Relaxed structures: Fm-3m PtIn2(111) on I4/mmm Ba2ZnN2(101)

6 cells of PtIn2(111) on 4 of Ba2ZnN2(101), with [10-1] along [13-1]; the film is strained by +4.7% and +1.3% in the plane and −3.0% along its normal. The learned potential PET-MAD placed the film on the substrate, for up to three pairs of terminations. DFT then relaxed up to 6 Å on each side of the interface, with the rest of the substrate held and the rest of the film rigid, and the same atoms of each slab alone.

The interface (48 Ba, 48 In, 48 N, 24 Pt and 24 Zn atoms), relaxed in r2SCAN+rVV10:
192
Lattice="-6.2187 6.7816 0 -10.3644 -6.7816 0 0 0 50.4" pbc="T T F"
Ba -10.363 -4.295 6.97
Ba -12.436 2.487 6.97
Ba -8.29 2.487 6.97
Ba -4.145 2.487 6.97
N -14.509 -2.064 8.131
N -10.363 -2.064 8.131
N -6.218 -2.064 8.131
N -8.29 4.718 8.131
Zn -14.51 -0.264 8.152
Zn -10.364 -0.264 8.152
Zn -6.218 -0.264 8.152
Zn -2.073 -0.264 8.152
N -8.292 -5.219 8.436
N -10.365 1.563 8.436
N -6.219 1.563 8.436
N -2.074 1.563 8.436
Ba -12.438 -2.784 9.657
Ba -8.292 -2.784 9.657
Ba -10.365 3.998 9.657
Ba -6.219 3.998 9.657
Ba -10.365 -5.841 10.804
Ba -12.438 0.941 10.804
Ba -8.292 0.941 10.804
Ba -4.146 0.941 10.804
N -10.369 -3.483 11.735
N -6.224 -3.483 11.735
N -8.297 3.298 11.735
N -4.151 3.298 11.735
Zn -14.51 -1.713 12.18
Zn -10.364 -1.713 12.18
Zn -6.219 -1.713 12.18
Zn -8.292 5.069 12.18
N -14.51 0.024 12.737
N -10.364 0.024 12.737
N -6.219 0.024 12.737
N -2.073 0.024 12.737
Ba -12.437 -4.256 13.54
Ba -8.292 -4.256 13.54
Ba -10.364 2.525 13.54
Ba -6.219 2.525 13.54
Ba -12.437 -0.437 14.767
Ba -8.292 -0.437 14.767
Ba -4.146 -0.437 14.767
Ba -6.219 6.345 14.767
N -10.364 -4.717 15.57
N -12.437 2.065 15.57
N -8.292 2.065 15.57
N -4.146 2.065 15.57
Zn -10.364 -2.98 16.127
Zn -6.219 -2.98 16.127
Zn -8.291 3.802 16.127
Zn -4.146 3.802 16.127
N -14.51 -1.243 16.685
N -10.364 -1.243 16.685
N -6.219 -1.243 16.685
N -2.073 -1.243 16.685
Ba -14.51 1.258 17.488
Ba -10.364 1.258 17.488
Ba -6.219 1.258 17.488
Ba -2.073 1.258 17.488
Ba -12.437 -1.704 18.714
Ba -8.292 -1.704 18.714
Ba -4.146 -1.704 18.714
Ba -6.219 5.078 18.714
N -10.364 -5.984 19.517
N -12.437 0.797 19.517
N -8.292 0.797 19.517
N -4.146 0.797 19.517
Zn -10.364 -4.247 20.075
Zn -12.437 2.534 20.075
Zn -8.292 2.534 20.075
Zn -4.146 2.534 20.075
N -10.364 -2.51 20.632
N -6.219 -2.51 20.632
N -8.292 4.271 20.632
N -4.146 4.271 20.632
Ba -14.51 -0.009 21.435
Ba -10.364 -0.009 21.435
Ba -6.219 -0.009 21.435
Ba -2.073 -0.009 21.435
Ba -12.437 -2.971 22.661
Ba -8.292 -2.971 22.661
Ba -10.364 3.811 22.661
Ba -6.219 3.811 22.661
N -12.437 -0.47 23.464
N -8.292 -0.47 23.464
N -4.146 -0.47 23.464
N -6.219 6.312 23.464
Zn -10.364 -5.514 24.022
Zn -12.437 1.267 24.022
Zn -8.291 1.267 24.022
Zn -4.146 1.267 24.022
N -4.133 3.006 24.533
N -10.3 -3.794 24.602
N -6.223 -3.808 24.648
N -8.304 2.989 24.596
Ba -14.505 -1.296 25.324
Ba -10.344 -1.283 25.342
Ba -2.084 -1.298 25.337
Ba -6.217 -1.308 25.381
Ba -12.465 -4.281 26.616
Ba -8.31 -4.296 26.642
Ba -10.294 2.464 26.742
Ba -6.199 2.529 26.683
N -12.447 -1.785 27.383
N -6.203 5.066 27.399
N -4.199 -1.829 27.471
N -8.347 -1.749 27.479
Zn -12.352 -0.055 27.917
Zn -4.188 -0.065 27.919
Zn -0.048 0.032 27.867
Zn -8.232 -0.02 28.086
N -4.114 1.75 28.233
N -10.417 -5.039 28.478
N -12.281 1.613 28.598
N -8.093 1.741 28.585
Ba -6.374 -2.638 29.247
Ba -10.435 -2.459 29.178
Ba -8.269 4.452 29.249
Ba -14.505 -2.062 29.257
In -4.14 1.56 30.343
In -10.522 -5.881 30.608
In -12.028 0.908 30.74
In -7.683 1.483 30.755
In -4.465 -1.483 31.698
Pt -5.686 3.349 31.813
Pt -8.256 -5.333 31.93
Pt -2.461 0.245 31.942
Pt -9.992 2.692 31.899
Pt -11.697 -1.561 32.016
Pt -7.153 -0.94 32.086
In -9.161 -2.805 32.288
In -14.386 -1.229 32.678
In -9.646 0.153 32.734
In -11.941 -4.159 32.784
In -6.322 -3.624 32.827
In -7.95 4.462 32.78
In -5.342 0.98 32.971
In -8.547 -5.328 34.654
In -2.579 0.293 34.697
In -10.157 2.628 34.7
In -5.681 3.713 34.673
In -11.62 -1.824 34.772
In -7.127 -0.847 34.824
Pt -11.075 -4.507 35.457
Pt -6.533 -3.474 35.524
Pt -14.188 -1.144 35.46
Pt -9.654 -0.006 35.487
Pt -8.247 4.459 35.51
Pt -5.154 1.103 35.577
In -9.112 -2.684 36.347
In -4.621 -1.553 36.347
In -12.221 0.707 36.347
In -7.73 1.837 36.347
In -3.239 2.968 36.347
In -6.348 6.359 36.347
In -11.037 -4.57 38.252
In -6.546 -3.44 38.252
In -14.147 -1.179 38.252
In -9.655 -0.049 38.252
In -5.164 1.081 38.252
In -8.273 4.472 38.252
Pt -9.096 -2.685 39.086
Pt -4.605 -1.555 39.086
Pt -12.206 0.705 39.086
Pt -7.714 1.836 39.086
Pt -3.223 2.966 39.086
Pt -6.333 6.357 39.086
In -8.538 -5.325 39.904
In -11.647 -1.934 39.904
In -7.156 -0.803 39.904
In -2.664 0.327 39.904
In -10.265 2.587 39.904
In -5.774 3.718 39.904
In -9.078 -2.689 41.827
In -4.587 -1.559 41.827
In -12.187 0.702 41.827
In -7.696 1.832 41.827
In -3.205 2.962 41.827
In -6.314 6.353 41.827
Pt -8.511 -5.325 42.625
Pt -11.62 -1.934 42.625
Pt -7.129 -0.804 42.625
Pt -2.638 0.326 42.625
Pt -10.238 2.587 42.625
Pt -5.747 3.717 42.625
In -11.054 -4.572 43.353
In -6.563 -3.442 43.353
In -14.164 -1.181 43.353
In -9.673 -0.051 43.353
In -5.181 1.08 43.353
In -8.291 4.47 43.353

The strained slab of Fm-3m PtIn2(111) alone (48 In and 24 Pt atoms), relaxed in r2SCAN+rVV10:
72
Lattice="-6.2187 6.7816 0 -10.3644 -6.7816 0 0 0 25.6" pbc="T T F"
In -9.008 -2.731 6.765
In -4.517 -1.601 6.765
In -12.117 0.66 6.765
In -7.626 1.79 6.766
In -3.135 2.921 6.765
In -6.244 6.311 6.765
Pt -8.438 -5.376 7.489
Pt -11.548 -1.986 7.489
Pt -7.056 -0.855 7.489
Pt -2.565 0.275 7.489
Pt -10.166 2.536 7.489
Pt -5.675 3.666 7.489
In -10.986 -4.621 8.265
In -6.495 -3.49 8.265
In -14.095 -1.23 8.265
In -9.604 -0.1 8.265
In -5.113 1.031 8.265
In -8.222 4.422 8.265
In -8.416 -5.373 10.209
In -11.526 -1.983 10.209
In -7.034 -0.852 10.209
In -2.543 0.278 10.209
In -10.144 2.538 10.209
In -5.652 3.669 10.209
Pt -10.97 -4.615 10.996
Pt -6.478 -3.485 10.996
Pt -14.079 -1.225 10.996
Pt -9.588 -0.094 10.996
Pt -5.096 1.036 10.996
Pt -8.206 4.427 10.996
In -9.037 -2.745 11.841
In -4.546 -1.615 11.841
In -12.146 0.646 11.841
In -7.655 1.776 11.841
In -3.164 2.907 11.841
In -6.273 6.297 11.841
In -10.962 -4.631 13.746
In -6.471 -3.501 13.746
In -14.072 -1.24 13.746
In -9.58 -0.11 13.746
In -5.089 1.02 13.746
In -8.198 4.411 13.746
Pt -9.021 -2.747 14.58
Pt -4.53 -1.616 14.58
Pt -12.131 0.644 14.58
Pt -7.639 1.775 14.58
Pt -3.148 2.905 14.58
Pt -6.258 6.296 14.58
In -8.463 -5.386 15.397
In -11.572 -1.995 15.397
In -7.081 -0.865 15.397
In -2.589 0.266 15.397
In -10.19 2.526 15.397
In -5.699 3.656 15.397
In -9.003 -2.751 17.321
In -4.512 -1.62 17.321
In -12.112 0.64 17.321
In -7.621 1.771 17.321
In -3.13 2.901 17.321
In -6.239 6.292 17.321
Pt -8.436 -5.386 18.119
Pt -11.545 -1.995 18.119
Pt -7.054 -0.865 18.119
Pt -2.563 0.265 18.119
Pt -10.163 2.526 18.119
Pt -5.672 3.656 18.119
In -10.979 -4.633 18.847
In -6.488 -3.503 18.847
In -14.089 -1.242 18.847
In -9.598 -0.112 18.847
In -5.106 1.018 18.847
In -8.216 4.409 18.847
